Relaxed structures from a DFT study of interstitial H near the interface of h-BN on monolayer MoS2

They can include metastable forms and reference structures, such as a clean host or a free molecule. Learned potentials proposed many of the starting structures, and made any amorphous part.

A periodic cell (B126HMo26N126S52, charge +1), relaxed in HSE06+D3(BJ):
331
Lattice="11.4384 0 0 0 19.8119 0 0 0 16.3476" pbc="T T T"
S 7.978 0.526 1.546
S 4.904 1.287 1.548
S 1.825 2.052 1.549
S 2.262 10.421 1.55
S 10.622 11.181 1.547
S 7.542 11.946 1.549
S 4.465 12.706 1.547
S 1.383 13.462 1.54
S 9.736 14.227 1.54
S 6.66 14.995 1.544
S 3.589 15.756 1.54
S 0.502 16.523 1.521
S 8.852 17.289 1.54
S 5.782 18.05 1.544
S 2.709 18.815 1.541
S 11.058 19.581 1.542
S 10.181 2.811 1.551
S 7.102 3.569 1.552
S 4.022 4.332 1.553
S 0.942 5.094 1.553
S 9.304 5.854 1.554
S 6.223 6.615 1.554
S 3.141 7.378 1.554
S 0.064 8.139 1.552
S 8.425 8.901 1.552
S 5.343 9.663 1.552
Mo 6.221 0.013 3.079
Mo 3.144 0.777 3.078
Mo 0.064 1.539 3.079
Mo 8.422 2.298 3.083
Mo 5.343 3.06 3.084
Mo 2.263 3.824 3.085
Mo 10.622 4.585 3.086
Mo 7.543 5.345 3.087
Mo 4.462 6.109 3.087
Mo 1.383 6.871 3.087
Mo 9.744 7.632 3.087
Mo 6.664 8.395 3.087
Mo 3.582 9.157 3.086
Mo 0.504 9.918 3.084
Mo 8.864 10.68 3.083
Mo 5.783 11.441 3.083
Mo 2.703 12.201 3.078
Mo 11.061 12.963 3.075
Mo 7.98 13.726 3.076
Mo 4.902 14.487 3.075
Mo 1.822 15.249 3.062
Mo 10.178 16.013 3.062
Mo 7.099 16.776 3.074
Mo 4.023 17.538 3.073
Mo 0.943 18.302 3.064
Mo 9.299 19.064 3.074
S 7.981 0.518 4.612
S 4.902 1.281 4.615
S 1.824 2.045 4.614
S 10.183 2.805 4.616
S 7.103 3.564 4.618
S 4.021 4.329 4.619
S 0.943 5.092 4.619
S 9.304 5.853 4.62
S 6.223 6.615 4.62
S 3.14 7.38 4.62
S 0.064 8.142 4.62
S 8.426 8.905 4.619
S 5.343 9.667 4.619
S 2.262 10.429 4.617
S 10.623 11.191 4.614
S 7.544 11.953 4.614
S 4.462 12.712 4.612
S 1.382 13.476 4.604
S 9.741 14.239 4.603
S 6.66 14.997 4.609
S 3.578 15.757 4.603
S 0.501 16.521 4.591
S 8.861 17.282 4.602
S 5.78 18.044 4.609
S 2.701 18.807 4.604
S 11.063 19.568 4.604
B 2.435 0.162 7.924
N 6.249 0.162 7.87
N 3.797 0.633 7.895
B 11.423 0.633 7.929
N 1.346 1.104 7.92
B 8.972 1.105 7.898
B 6.521 1.578 7.88
N 10.334 1.576 7.906
B 4.07 2.05 7.892
N 7.883 2.049 7.887
B 1.619 2.521 7.895
N 5.432 2.521 7.894
N 2.981 2.992 7.897
B 10.606 2.993 7.893
N 0.529 3.464 7.886
B 8.155 3.466 7.912
B 5.705 3.937 7.933
N 9.516 3.937 7.905
B 3.254 4.408 7.918
N 7.066 4.409 7.948
B 0.802 4.88 7.892
N 2.165 5.351 7.911
B 9.789 5.352 7.919
N 11.151 5.823 7.9
B 2.438 6.766 7.927
B 11.423 7.238 7.902
N 1.347 7.709 7.903
N 10.333 8.181 7.914
B 1.62 9.123 7.896
N 2.982 9.595 7.917
B 10.606 9.595 7.894
N 0.53 10.068 7.874
B 8.154 10.066 7.934
B 5.704 10.537 7.937
N 9.516 10.539 7.899
B 3.253 11.01 7.9
N 7.065 11.01 7.925
B 0.802 11.482 7.878
N 4.615 11.482 7.907
N 2.164 11.955 7.883
B 9.789 11.954 7.888
B 7.338 12.425 7.892
N 11.151 12.427 7.886
B 4.887 12.897 7.887
N 8.7 12.898 7.89
B 2.436 13.37 7.901
N 6.248 13.369 7.879
N 3.797 13.842 7.896
B 11.424 13.841 7.918
N 1.347 14.314 7.933
B 8.973 14.312 7.904
B 6.521 14.784 7.879
N 10.335 14.785 7.938
B 4.069 15.257 7.904
N 7.884 15.256 7.897
N 5.431 15.729 7.886
N 2.98 16.201 7.945
B 8.156 16.671 7.91
B 5.704 17.143 7.888
B 3.252 17.616 7.935
N 7.066 17.614 7.89
N 4.613 18.087 7.901
B 9.789 18.558 7.943
B 7.338 19.03 7.886
B 4.886 19.502 7.886
N 8.7 19.501 7.909
N 4.616 4.88 7.954
B 7.338 5.824 7.977
B 4.888 6.294 7.982
N 8.699 6.295 7.962
N 6.249 6.766 8.007
N 3.799 7.237 7.97
B 8.971 7.71 7.953
B 6.521 8.18 7.994
B 4.071 8.651 7.959
N 7.882 8.653 7.975
N 5.432 9.123 7.981
B 1.619 15.728 7.956
B 10.606 16.2 7.96
N 0.529 16.672 7.99
N 9.518 17.143 7.952
B 0.801 18.087 7.974
N 2.162 18.558 7.96
N 11.151 19.029 7.966
B 0.53 16.661 11.139
N 2.436 0.15 11.241
B 3.799 0.624 11.247
N 11.423 0.622 11.242
B 1.347 1.096 11.242
B 10.332 1.568 11.247
B 2.163 11.94 11.247
B 11.15 12.41 11.241
B 8.699 12.884 11.247
N 2.436 13.358 11.241
B 3.799 13.828 11.241
N 11.423 13.83 11.228
B 1.347 14.295 11.214
N 8.973 14.302 11.241
B 10.332 14.768 11.214
N 4.071 15.246 11.241
B 7.882 15.245 11.24
N 1.618 15.718 11.204
B 5.434 15.717 11.245
B 2.987 16.19 11.215
N 10.608 16.189 11.204
N 8.156 16.661 11.24
N 5.705 17.133 11.25
B 9.513 17.135 11.215
N 3.254 17.604 11.229
B 7.066 17.606 11.244
N 0.802 18.074 11.202
B 4.618 18.078 11.241
N 9.789 18.547 11.229
B 2.169 18.551 11.214
B 11.148 19.024 11.214
B 8.698 19.494 11.241
B 6.249 0.153 11.251
N 8.972 1.094 11.252
N 6.521 1.565 11.256
N 4.069 2.037 11.256
B 7.882 2.039 11.253
N 1.618 2.508 11.255
B 5.431 2.51 11.255
B 2.98 2.982 11.254
N 10.605 2.98 11.256
B 0.529 3.453 11.255
N 8.155 3.452 11.257
N 5.703 3.924 11.257
B 9.516 3.925 11.255
N 3.252 4.395 11.257
B 7.065 4.396 11.255
N 0.801 4.866 11.258
B 4.614 4.868 11.256
B 2.162 5.339 11.256
N 9.788 5.338 11.257
N 7.337 5.81 11.257
B 11.15 5.81 11.257
N 4.886 6.282 11.257
B 8.699 6.282 11.256
N 2.435 6.753 11.258
B 6.247 6.754 11.256
B 3.796 7.225 11.257
N 11.422 7.225 11.258
B 1.345 7.696 11.256
N 8.971 7.697 11.257
N 6.52 8.169 11.258
B 10.333 8.168 11.256
N 4.069 8.641 11.258
B 7.882 8.64 11.256
N 1.618 9.112 11.257
B 5.431 9.111 11.257
B 2.98 9.582 11.256
N 10.605 9.584 11.256
B 0.528 10.053 11.254
N 8.154 10.056 11.258
N 5.703 10.528 11.259
B 9.516 10.525 11.254
N 3.252 11 11.256
B 7.065 10.998 11.256
N 0.801 11.471 11.251
B 4.614 11.47 11.255
N 9.789 11.943 11.251
N 7.338 12.415 11.256
N 4.887 12.887 11.255
B 6.249 13.357 11.252
N 6.522 14.774 11.252
N 7.338 19.019 11.25
N 4.887 19.491 11.251
H 0.524 16.629 13.225
N 0.524 16.64 14.261
B 7.337 5.796 14.533
B 4.887 6.266 14.53
N 6.248 6.737 14.505
N 3.797 7.208 14.545
B 6.52 8.151 14.519
N 7.88 8.624 14.538
N 5.43 9.093 14.535
B 1.662 15.656 14.523
B 10.54 16.148 14.518
B 0.808 18.122 14.503
N 6.244 0.131 14.639
B 2.436 0.15 14.602
N 3.794 0.607 14.624
B 11.42 0.623 14.6
N 1.343 1.08 14.608
B 8.968 1.081 14.617
B 6.518 1.551 14.627
N 10.33 1.55 14.618
B 4.069 2.027 14.623
N 7.881 2.019 14.622
B 1.618 2.501 14.628
N 5.431 2.493 14.615
N 2.979 2.966 14.621
B 10.603 2.971 14.627
N 0.527 3.438 14.635
B 8.153 3.439 14.598
B 5.704 3.911 14.576
N 9.514 3.91 14.608
B 3.253 4.384 14.597
N 7.065 4.38 14.56
B 0.801 4.856 14.625
N 4.615 4.851 14.557
N 2.163 5.324 14.605
B 9.787 5.327 14.594
N 11.149 5.796 14.615
N 8.698 6.268 14.55
B 2.436 6.739 14.588
B 11.422 7.211 14.611
N 1.346 7.681 14.611
B 8.97 7.682 14.559
N 10.331 8.154 14.598
B 4.07 8.62 14.555
B 1.618 9.094 14.617
N 2.98 9.565 14.598
B 10.604 9.566 14.617
N 0.528 10.04 14.637
B 8.152 10.036 14.579
B 5.702 10.504 14.579
N 9.514 10.512 14.612
B 3.253 10.975 14.617
N 7.062 10.979 14.592
B 0.801 11.449 14.635
N 4.612 11.45 14.612
N 2.163 11.923 14.636
B 9.784 11.921 14.625
B 7.332 12.389 14.628
N 11.149 12.401 14.624
B 4.886 12.86 14.636
N 8.695 12.867 14.631
B 2.442 13.326 14.625
N 6.245 13.337 14.644
N 3.795 13.81 14.631
B 11.418 13.802 14.591
N 1.346 14.282 14.582
B 8.955 14.274 14.622
B 6.514 14.748 14.646
N 10.326 14.755 14.577
B 4.076 15.217 14.623
N 7.877 15.225 14.629
N 5.427 15.697 14.638
N 2.977 16.168 14.571
B 8.135 16.638 14.615
B 5.696 17.112 14.63
N 9.508 17.111 14.563
B 3.253 17.589 14.574
N 7.057 17.584 14.629
N 4.604 18.056 14.611
N 2.158 18.535 14.556
B 9.778 18.535 14.566
B 7.33 19.001 14.626
N 11.147 19.005 14.551
B 4.882 19.477 14.627
N 8.698 19.469 14.604

A periodic cell (B126HMo26N126S52, net moment 1 μB), relaxed in HSE06+D3(BJ):
331
Lattice="11.4384 0 0 0 19.8119 0 0 0 16.3476" pbc="T T T"
S 3.669 3.067 1.55
S 0.588 3.831 1.55
S 8.945 4.594 1.547
S 5.868 5.356 1.546
S 2.791 6.12 1.547
S 11.147 6.882 1.546
S 8.067 7.642 1.545
S 4.988 8.405 1.546
S 1.909 9.169 1.547
S 10.268 9.929 1.548
S 7.188 10.689 1.548
S 4.106 11.454 1.549
S 4.547 0.019 1.555
S 1.468 0.779 1.556
S 9.826 1.543 1.553
S 6.746 2.306 1.55
S 1.028 12.217 1.552
S 9.39 12.978 1.553
S 6.307 13.74 1.553
S 3.224 14.504 1.556
S 0.149 15.265 1.56
S 8.51 16.026 1.557
S 5.426 16.788 1.557
S 2.346 17.547 1.561
S 10.708 18.308 1.561
S 7.628 19.071 1.555
Mo 11.146 0.275 3.09
Mo 8.066 1.039 3.086
Mo 4.988 1.8 3.084
Mo 1.908 2.561 3.085
Mo 10.265 3.325 3.083
Mo 7.186 4.087 3.081
Mo 4.109 4.849 3.08
Mo 1.029 5.612 3.08
Mo 9.386 6.373 3.079
Mo 6.308 7.135 3.079
Mo 3.229 7.897 3.079
Mo 0.149 8.659 3.079
Mo 8.507 9.419 3.079
Mo 5.427 10.181 3.08
Mo 2.348 10.944 3.082
Mo 10.707 11.705 3.083
Mo 7.628 12.467 3.084
Mo 4.546 13.23 3.086
Mo 1.467 13.993 3.089
Mo 9.828 14.754 3.09
Mo 6.748 15.517 3.088
Mo 3.667 16.279 3.091
Mo 0.588 17.04 3.095
Mo 8.948 17.803 3.091
Mo 5.868 18.565 3.088
Mo 2.788 19.325 3.091
S 4.55 0.023 4.62
S 1.468 0.784 4.621
S 9.823 1.548 4.619
S 6.746 2.311 4.616
S 3.67 3.071 4.616
S 0.588 3.835 4.615
S 8.944 4.598 4.614
S 5.868 5.358 4.613
S 2.791 6.121 4.613
S 11.147 6.883 4.612
S 8.066 7.642 4.613
S 4.988 8.403 4.613
S 1.909 9.166 4.613
S 10.268 9.925 4.614
S 7.187 10.685 4.614
S 4.106 11.449 4.615
S 1.027 12.21 4.618
S 9.389 12.972 4.618
S 6.308 13.736 4.618
S 3.226 14.499 4.622
S 0.149 15.26 4.625
S 8.509 16.025 4.622
S 5.429 16.788 4.622
S 2.348 17.549 4.626
S 10.706 18.311 4.625
S 7.627 19.075 4.621
B 4.994 0.069 7.886
N 8.808 0.069 7.889
B 2.543 0.541 7.915
N 6.356 0.54 7.877
B 0.093 1.012 7.936
N 3.905 1.013 7.907
B 9.081 1.484 7.913
B 6.629 1.956 7.887
B 4.176 2.428 7.922
N 7.991 2.427 7.903
N 5.538 2.9 7.899
B 8.264 3.842 7.917
B 5.811 4.314 7.899
B 3.359 4.786 7.95
N 7.174 4.785 7.893
N 4.721 5.257 7.91
B 9.897 5.728 7.943
B 7.446 6.2 7.889
B 4.994 6.672 7.893
N 8.808 6.672 7.904
B 2.543 7.143 7.926
N 6.356 7.144 7.874
B 0.092 7.615 7.924
N 3.904 7.616 7.898
N 1.453 8.087 7.913
B 9.08 8.087 7.897
B 6.629 8.56 7.889
N 10.441 8.559 7.9
B 4.178 9.031 7.897
N 7.99 9.032 7.894
B 1.726 9.502 7.891
N 5.54 9.504 7.904
N 3.089 9.975 7.896
B 10.713 9.975 7.892
N 0.637 10.446 7.881
B 8.262 10.448 7.922
B 5.812 10.919 7.942
N 9.624 10.919 7.911
B 3.362 11.39 7.915
B 0.91 11.862 7.886
N 2.272 12.333 7.901
B 9.896 12.334 7.921
N 11.258 12.805 7.895
B 2.544 13.748 7.911
B 0.092 14.22 7.891
N 3.906 14.219 7.949
N 1.455 14.691 7.883
B 9.079 14.692 7.943
N 10.44 15.163 7.901
B 4.178 15.634 7.935
B 1.726 16.107 7.88
N 3.089 16.578 7.893
B 10.714 16.578 7.884
B 8.262 17.049 7.917
N 0.637 17.05 7.86
B 5.811 17.521 7.915
N 9.624 17.522 7.887
B 3.361 17.993 7.887
N 7.173 17.993 7.904
B 0.91 18.465 7.88
N 4.722 18.465 7.891
N 2.272 18.938 7.883
B 9.897 18.937 7.888
B 7.446 19.408 7.884
N 11.259 19.41 7.894
N 1.454 1.485 7.954
N 10.443 1.956 7.952
B 1.726 2.899 7.979
N 3.087 3.371 7.964
B 10.714 3.37 7.975
N 0.637 3.842 8.001
N 9.625 4.313 7.955
B 0.909 5.257 7.982
N 2.27 5.729 7.965
N 11.258 6.2 7.962
N 7.174 11.391 7.959
N 4.723 11.862 7.954
B 7.446 12.806 7.979
B 4.995 13.277 7.973
N 8.807 13.277 7.961
N 6.356 13.748 7.998
B 6.628 15.163 7.976
N 7.989 15.635 7.957
N 5.539 16.106 7.954
N 4.995 0.066 11.242
B 8.808 0.066 11.239
N 2.546 0.543 11.215
B 6.356 0.538 11.246
N 0.092 1.016 11.216
B 3.907 1.012 11.234
B 1.455 1.485 11.222
N 9.08 1.482 11.244
B 10.441 1.956 11.235
N 4.179 2.427 11.245
B 7.99 2.425 11.249
N 1.727 2.899 11.241
B 5.54 2.897 11.25
B 3.089 3.37 11.245
N 10.714 3.371 11.246
B 0.637 3.841 11.246
N 3.362 11.384 11.247
B 7.174 11.384 11.25
N 0.91 11.857 11.245
B 4.723 11.856 11.246
B 2.273 12.327 11.236
N 9.897 12.329 11.245
N 7.445 12.799 11.245
B 11.259 12.802 11.241
N 4.996 13.27 11.241
B 8.806 13.271 11.236
N 2.546 13.739 11.217
B 6.356 13.743 11.24
N 0.093 14.217 11.227
B 3.907 14.214 11.224
B 1.459 14.684 11.205
N 9.075 14.684 11.218
N 6.628 15.158 11.236
B 10.436 15.158 11.204
N 4.182 15.629 11.216
B 7.988 15.63 11.222
N 1.741 16.091 11.18
B 5.54 16.102 11.23
B 3.092 16.571 11.204
N 10.695 16.569 11.179
N 8.256 17.047 11.216
N 5.809 17.519 11.238
B 9.618 17.517 11.203
N 3.359 17.991 11.226
B 7.17 17.991 11.233
N 0.913 18.482 11.177
B 4.72 18.463 11.237
B 2.272 18.941 11.202
N 9.897 18.934 11.225
N 7.445 19.406 11.244
B 11.26 19.413 11.202
N 6.629 1.953 11.251
N 8.263 3.84 11.252
N 5.813 4.312 11.252
B 9.624 4.313 11.251
N 3.362 4.784 11.251
B 7.174 4.783 11.252
N 0.91 5.256 11.251
B 4.723 5.255 11.252
B 2.272 5.727 11.252
N 9.897 5.728 11.253
N 7.447 6.198 11.253
B 11.259 6.199 11.253
N 4.996 6.67 11.253
B 8.808 6.67 11.253
N 2.544 7.142 11.253
B 6.357 7.141 11.253
N 0.093 7.614 11.254
B 3.906 7.613 11.253
B 1.455 8.085 11.253
N 9.081 8.085 11.254
N 6.63 8.556 11.253
B 10.442 8.557 11.254
N 4.178 9.027 11.253
B 7.991 9.028 11.253
N 1.727 9.499 11.253
B 5.54 9.498 11.252
B 3.089 9.97 11.251
N 10.715 9.971 11.253
B 0.638 10.443 11.251
N 8.264 10.442 11.252
N 5.812 10.912 11.251
B 9.625 10.915 11.251
B 0.637 17.048 11.358
H 0.636 17.05 12.741
B 1.728 2.891 14.526
N 3.089 3.362 14.538
B 10.716 3.362 14.529
N 0.639 3.833 14.502
N 9.627 4.304 14.547
B 0.911 5.248 14.521
N 2.272 5.72 14.538
N 11.26 6.191 14.543
N 7.175 11.383 14.54
N 4.725 11.854 14.546
B 7.447 12.797 14.521
B 4.997 13.268 14.531
N 8.808 13.27 14.546
N 6.357 13.74 14.502
B 6.629 15.154 14.529
B 4.995 0.06 14.621
N 8.81 0.059 14.627
B 2.545 0.534 14.612
N 6.357 0.531 14.623
B 0.095 1.005 14.592
N 3.906 1.004 14.6
N 1.456 1.476 14.563
B 9.083 1.475 14.595
B 6.63 1.947 14.612
N 10.444 1.947 14.557
B 4.178 2.42 14.579
N 7.993 2.418 14.598
N 5.54 2.89 14.6
B 8.265 3.833 14.585
B 5.813 4.306 14.602
B 3.361 4.777 14.552
N 7.175 4.776 14.609
N 4.723 5.249 14.592
B 9.899 5.72 14.561
B 7.448 6.192 14.615
B 4.995 6.664 14.61
N 8.81 6.663 14.6
B 2.544 7.135 14.578
N 6.358 7.136 14.629
B 0.094 7.606 14.581
N 3.906 7.607 14.605
N 1.455 8.079 14.591
B 9.081 8.079 14.606
B 6.63 8.552 14.613
N 10.443 8.551 14.604
B 4.179 9.023 14.605
N 7.992 9.024 14.607
B 1.728 9.494 14.612
N 5.542 9.496 14.597
N 3.09 9.966 14.606
B 10.715 9.967 14.611
N 0.638 10.438 14.623
B 8.264 10.439 14.579
B 5.814 10.91 14.558
N 9.626 10.911 14.591
B 3.363 11.382 14.587
B 0.911 11.854 14.623
N 2.274 12.325 14.608
B 9.897 12.326 14.586
N 11.259 12.798 14.623
B 2.547 13.739 14.618
N 3.907 14.211 14.569
B 9.079 14.683 14.583
B 4.18 15.625 14.593
N 7.991 15.627 14.558
N 5.54 16.097 14.555
B 8.262 17.04 14.61
B 5.812 17.512 14.594
N 7.174 17.984 14.604
N 4.722 18.456 14.624
B 7.447 19.399 14.623
B 0.093 14.211 14.659
N 1.456 14.683 14.681
N 10.441 15.155 14.661
B 1.733 16.093 14.727
N 3.09 16.568 14.67
B 10.708 16.567 14.721
N 9.624 17.513 14.675
B 3.362 17.985 14.661
B 0.912 18.464 14.725
N 2.272 18.93 14.678
B 9.898 18.929 14.661
N 11.261 19.402 14.668
N 0.638 17.042 14.788

A periodic cell (B126HMo26N126S52, charge -1), relaxed in HSE06+D3(BJ):
331
Lattice="11.4384 0 0 0 19.8119 0 0 0 16.3476" pbc="T T T"
S 10.006 0.604 1.544
S 6.919 1.369 1.544
S 3.84 2.13 1.547
S 0.766 2.891 1.546
S 9.122 3.658 1.548
S 6.04 4.42 1.549
S 2.961 5.176 1.547
S 2.079 8.223 1.546
S 4.285 10.514 1.546
S 1.199 11.279 1.545
S 9.559 12.04 1.55
S 6.485 12.801 1.549
S 3.404 13.568 1.549
S 0.323 14.328 1.55
S 8.681 15.084 1.549
S 2.523 16.609 1.547
S 10.886 17.367 1.549
S 7.801 18.127 1.546
S 4.718 18.891 1.55
S 1.646 19.652 1.55
S 11.318 5.939 1.551
S 8.241 6.704 1.557
S 5.164 7.462 1.551
S 10.435 8.988 1.552
S 7.364 9.75 1.554
S 5.6 15.846 1.551
Mo 8.242 0.098 3.074
Mo 5.161 0.86 3.079
Mo 2.083 1.621 3.081
Mo 10.442 2.383 3.077
Mo 7.361 3.145 3.079
Mo 4.28 3.907 3.08
Mo 1.202 4.669 3.081
Mo 9.561 5.431 3.087
Mo 6.48 6.194 3.087
Mo 3.4 6.955 3.079
Mo 0.322 7.718 3.083
Mo 8.68 8.481 3.09
Mo 5.6 9.243 3.082
Mo 2.521 10.005 3.075
Mo 10.88 10.769 3.081
Mo 7.802 11.531 3.084
Mo 4.722 12.292 3.08
Mo 1.643 13.054 3.08
Mo 10.002 13.817 3.083
Mo 6.922 14.577 3.084
Mo 3.841 15.341 3.086
Mo 0.765 16.102 3.086
Mo 9.122 16.862 3.081
Mo 6.043 17.624 3.082
Mo 2.962 18.384 3.086
Mo 11.322 19.148 3.081
S 9.999 0.606 4.61
S 6.923 1.366 4.609
S 3.843 2.13 4.613
S 0.762 2.89 4.612
S 9.121 3.647 4.613
S 6.039 4.411 4.614
S 2.961 5.177 4.612
S 11.324 5.938 4.616
S 8.24 6.7 4.621
S 5.156 7.465 4.615
S 2.083 8.229 4.611
S 10.445 8.992 4.617
S 7.358 9.755 4.618
S 4.278 10.515 4.611
S 1.204 11.275 4.611
S 9.562 12.04 4.615
S 6.481 12.8 4.615
S 3.402 13.558 4.615
S 0.323 14.321 4.616
S 8.682 15.086 4.616
S 5.605 15.847 4.617
S 2.523 16.608 4.622
S 10.879 17.372 4.616
S 7.804 18.135 4.612
S 4.726 18.896 4.616
S 1.641 19.658 4.617
B 4.485 0.192 7.929
N 8.299 0.194 7.858
B 2.034 0.663 7.93
N 5.847 0.666 7.888
N 3.396 1.137 7.912
B 11.023 1.136 7.889
N 0.945 1.609 7.894
B 8.571 1.609 7.87
B 6.12 2.08 7.882
N 9.933 2.082 7.874
B 3.668 2.55 7.884
N 7.482 2.554 7.88
B 1.217 3.023 7.882
N 5.031 3.025 7.881
N 2.579 3.496 7.87
B 10.205 3.496 7.903
N 0.128 3.969 7.894
B 7.754 3.968 7.923
B 5.304 4.439 7.904
N 9.116 4.441 7.939
B 2.852 4.911 7.877
N 6.665 4.912 7.941
B 0.399 5.383 7.911
N 4.214 5.383 7.893
N 1.761 5.855 7.886
B 4.487 6.798 7.908
B 2.034 7.27 7.888
N 3.397 7.741 7.883
B 11.021 7.742 7.944
N 0.944 8.213 7.9
B 6.12 8.684 7.941
B 3.669 9.157 7.878
B 1.217 9.629 7.883
N 5.031 9.627 7.896
N 2.579 10.1 7.859
B 10.204 10.1 7.923
N 0.127 10.571 7.889
B 7.753 10.572 7.923
B 5.303 11.044 7.889
N 9.115 11.043 7.911
B 2.852 11.517 7.875
N 6.665 11.515 7.893
B 0.401 11.988 7.888
N 4.214 11.988 7.879
N 1.763 12.46 7.889
B 9.388 12.459 7.886
B 6.936 12.932 7.885
N 10.75 12.931 7.887
B 4.485 13.405 7.914
N 8.299 13.402 7.873
B 2.036 13.877 7.938
N 5.847 13.875 7.9
B 11.025 14.347 7.914
B 8.572 14.819 7.883
B 6.119 15.292 7.921
N 9.934 15.289 7.898
N 7.481 15.762 7.89
B 10.208 16.705 7.918
B 7.754 17.177 7.894
N 9.117 17.648 7.886
N 6.664 18.12 7.904
B 9.389 19.062 7.882
B 6.936 19.533 7.884
N 10.751 19.534 7.899
B 9.387 5.855 7.971
B 6.937 6.326 7.969
N 10.749 6.327 7.954
N 8.298 6.798 7.998
N 5.848 7.269 7.95
B 8.57 8.213 7.983
N 9.931 8.685 7.964
N 7.481 9.156 7.963
N 3.397 14.347 7.953
N 0.947 14.818 7.954
B 3.668 15.763 7.991
B 1.221 16.233 7.99
N 5.03 16.234 7.966
N 2.58 16.704 8.007
N 0.13 17.176 7.961
B 5.301 17.648 7.955
B 2.852 18.117 8.002
B 0.402 18.589 7.952
N 4.213 18.591 7.973
N 1.762 19.062 7.973
N 4.484 0.203 11.213
B 8.294 0.193 11.209
N 2.031 0.676 11.218
B 5.843 0.668 11.211
B 3.393 1.141 11.219
N 11.019 1.141 11.219
B 0.943 1.611 11.22
N 8.568 1.612 11.208
N 6.118 2.087 11.212
B 9.93 2.08 11.217
N 3.666 2.56 11.222
B 7.479 2.554 11.216
N 1.215 3.03 11.225
B 5.028 3.027 11.223
B 2.577 3.5 11.227
N 10.202 3.499 11.227
B 0.126 3.97 11.231
N 7.752 3.971 11.231
N 5.301 4.444 11.233
B 9.114 4.441 11.236
N 2.849 4.916 11.232
B 6.663 4.914 11.238
N 0.398 5.387 11.238
B 4.211 5.386 11.233
B 1.76 5.859 11.232
B 10.748 6.33 11.244
N 4.483 6.802 11.234
N 2.032 7.273 11.226
B 5.845 7.273 11.241
B 3.394 7.746 11.223
N 11.02 7.744 11.242
B 0.943 8.218 11.227
N 6.118 8.687 11.239
B 9.931 8.689 11.244
N 3.666 9.159 11.214
B 7.479 9.159 11.245
N 1.215 9.631 11.217
B 5.028 9.631 11.223
B 2.577 10.106 11.212
N 10.203 10.102 11.236
B 0.126 10.578 11.224
N 7.751 10.572 11.239
N 5.301 11.043 11.216
B 9.113 11.046 11.235
N 2.849 11.517 11.211
B 6.661 11.517 11.227
N 0.397 11.989 11.221
B 4.211 11.991 11.212
B 1.76 12.469 11.229
N 9.383 12.458 11.227
N 6.934 12.928 11.224
B 10.746 12.934 11.222
N 4.485 13.399 11.213
B 8.294 13.403 11.226
B 5.843 13.875 11.221
N 11.013 14.344 11.218
N 8.565 14.816 11.22
N 6.118 15.287 11.22
B 9.927 15.29 11.22
B 7.475 15.761 11.22
N 10.194 16.704 11.214
N 7.747 17.177 11.218
B 9.108 17.647 11.214
B 6.653 18.118 11.23
N 9.383 19.065 11.213
N 6.932 19.537 11.211
B 10.75 19.531 11.229
N 9.386 5.857 11.25
N 6.935 6.329 11.25
B 8.297 6.801 11.252
N 8.569 8.215 11.255
N 2.03 13.875 11.255
B 3.397 14.356 11.254
B 0.938 14.829 11.255
N 3.677 15.75 11.296
N 1.195 16.228 11.293
B 5.018 16.227 11.258
B 0.127 17.169 11.253
N 5.298 17.65 11.259
N 2.85 18.141 11.29
N 0.396 18.594 11.256
B 4.199 18.594 11.253
B 1.767 19.062 11.254
B 2.574 16.707 11.6
H 2.572 16.716 12.963
B 2.567 16.718 14.324
B 8.285 0.21 14.539
N 9.644 0.685 14.541
N 7.196 1.155 14.535
N 2.292 8.697 14.541
B 2.564 10.113 14.531
N 3.925 10.582 14.536
N 1.474 11.052 14.54
N 0.653 0.216 14.632
B 5.835 0.679 14.582
B 3.381 1.145 14.63
B 0.928 1.623 14.627
N 4.745 1.624 14.607
N 2.291 2.096 14.647
B 9.916 2.096 14.562
B 7.466 2.566 14.556
N 11.277 2.57 14.603
B 5.015 3.035 14.613
N 8.827 3.041 14.558
B 2.563 3.507 14.648
N 6.376 3.51 14.591
B 0.111 3.982 14.625
N 3.926 3.982 14.643
N 1.474 4.454 14.647
B 9.099 4.453 14.603
B 6.648 4.924 14.617
N 10.46 4.926 14.623
B 4.197 5.396 14.631
N 8.009 5.397 14.624
B 1.746 5.868 14.625
N 5.559 5.869 14.629
N 3.108 6.341 14.614
B 10.734 6.34 14.628
N 0.657 6.812 14.611
B 8.282 6.812 14.64
B 5.83 7.284 14.617
N 9.644 7.283 14.637
B 3.38 7.755 14.575
N 7.192 7.756 14.636
B 0.93 8.227 14.575
N 4.742 8.227 14.578
B 9.917 8.699 14.62
B 7.465 9.172 14.628
N 11.279 9.168 14.58
B 5.014 9.643 14.569
N 8.827 9.641 14.633
N 6.375 10.114 14.603
B 0.113 10.585 14.574
B 9.1 11.058 14.632
B 6.647 11.532 14.618
N 10.462 11.525 14.614
B 4.197 12 14.575
N 8.011 12 14.647
B 1.747 12.47 14.584
N 5.559 12.471 14.606
N 3.109 12.935 14.595
B 10.736 12.943 14.635
N 0.657 13.407 14.63
B 5.828 13.893 14.633
B 3.373 14.36 14.62
B 0.941 14.829 14.635
N 4.744 14.83 14.631
N 2.29 15.283 14.624
B 9.926 15.307 14.647
N 11.281 15.775 14.637
N 8.832 16.249 14.64
B 5.015 16.256 14.644
B 0.121 17.198 14.632
N 3.946 17.197 14.632
N 1.462 17.675 14.626
B 9.103 17.666 14.604
B 6.653 18.136 14.607
N 10.459 18.14 14.617
B 4.204 18.597 14.631
N 8.015 18.61 14.565
B 1.742 19.07 14.636
N 5.568 19.082 14.614
N 3.111 19.55 14.631
B 10.734 19.551 14.592
B 8.285 13.419 14.658
N 9.647 13.887 14.661
N 7.196 14.36 14.662
B 7.471 15.779 14.652
N 6.386 16.721 14.652
